Relaxed crystal structures

NaEuHf2O6 (Cmmm), relaxed in r2SCAN:
{"group": "Cmmm", "cell": {"a": 8.011, "b": 7.969, "c": 4.098}, "sites": [["Na", "2a", 0, 0, 0], ["Eu", "2b", 0.5, 0, 0], ["Hf", "4f", 0.25, 0.25, 0.5], ["O", "4e", 0.25, 0.25, 0], ["O", "4h", 0.3283, 0, 0.5], ["O", "4j", 0, 0.1943, 0.5]]}

NaEuO2 (I41/amd), relaxed in r2SCAN:
{"group": "I4_1/amd", "origin": 1, "cell": {"a": 4.71, "c": 10.403}, "sites": [["Eu", "4a", 0, 0, 0], ["Na", "4b", 0, 0, 0.5], ["O", "8e", 0, 0, 0.2215]]}

NaEuTiO4 (P4/nmm), relaxed in r2SCAN:
{"group": "P4/nmm", "origin": 2, "cell": {"a": 3.711, "c": 12.864}, "sites": [["Na", "2c", 0.25, 0.25, 0.5831], ["Eu", "2c", 0.25, 0.25, 0.8935], ["Ti", "2c", 0.25, 0.25, 0.2694], ["O", "4f", 0.75, 0.25, 0.2311], ["O", "2c", 0.25, 0.25, 0.0675], ["O", "2c", 0.25, 0.25, 0.4054]]}

NaEu(CO3)2 (R-3), relaxed in r2SCAN:
{"group": "R-3", "cell": {"a": 5.027, "c": 16.995}, "sites": [["Na", "3a", 0, 0, 0], ["Eu", "3b", 0, 0, 0.5], ["C", "6c", 0, 0, 0.2481], ["O", "18f", 0.2558, 0.0004, 0.2477]]}

NaEuO2 (R-3m), relaxed in r2SCAN:
{"group": "R-3m", "cell": {"a": 3.5, "c": 16.392}, "sites": [["Na", "3a", 0, 0, 0], ["Eu", "3b", 0, 0, 0.5], ["O", "6c", 0, 0, 0.2384]]}

Na5EuO4 (P-42m), relaxed in r2SCAN:
{"group": "P-42m", "cell": {"a": 5.262, "c": 5.65}, "sites": [["Eu", "1a", 0, 0, 0], ["Na", "1b", 0.5, 0.5, 0.5], ["Na", "1c", 0, 0, 0.5], ["Na", "1d", 0.5, 0.5, 0], ["Na", "2f", 0.5, 0, 0.5], ["O", "4n", 0.2341, 0.2341, 0.2563]]}

Na2EuScO4 (Cm), relaxed in r2SCAN:
{"group": "Cm", "cell": {"a": 10.864, "b": 4.55, "c": 4.595, "beta": 114.74}, "sites": [["Na", "2a", 0, 0, 0], ["Na", "2a", 0.2531, 0, 0.7483], ["Eu", "2a", 0.4999, 0, 0.5003], ["Sc", "2a", 0.7491, 0, 0.227], ["O", "2a", 0.2648, 0, 0.2618], ["O", "2a", 0.539, 0, 0.0416], ["O", "2a", 0.7334, 0, 0.7566], ["O", "2a", 0.9574, 0, 0.4612]]}

Na2EuScO4 (R-3m), relaxed in r2SCAN:
{"group": "R-3m", "cell": {"a": 3.326, "c": 32.717}, "sites": [["Eu", "3a", 0, 0, 0], ["Sc", "3b", 0, 0, 0.5], ["Na", "6c", 0, 0, 0.2472], ["O", "6c", 0, 0, 0.1345], ["O", "6c", 0, 0, 0.3716]]}

NaEuO(SO4) (Cmme), relaxed in r2SCAN:
{"group": "Cmme", "cell": {"a": 6.427, "b": 5.678, "c": 11.73}, "sites": [["O", "4a", 0.25, 0, 0], ["Eu", "4g", 0, 0.25, 0.087], ["S", "4g", 0, 0.25, 0.6942], ["O", "8m", 0, 0.4622, 0.7681], ["O", "8n", 0.1819, 0.25, 0.6194], ["Na", "4g", 0, 0.25, 0.4299]]}

NaEuS2 (R-3m), relaxed in r2SCAN:
{"group": "R-3m", "cell": {"a": 4.108, "c": 19.549}, "sites": [["Na", "3a", 0, 0, 0], ["Eu", "3b", 0, 0, 0.5], ["S", "6c", 0, 0, 0.2437]]}
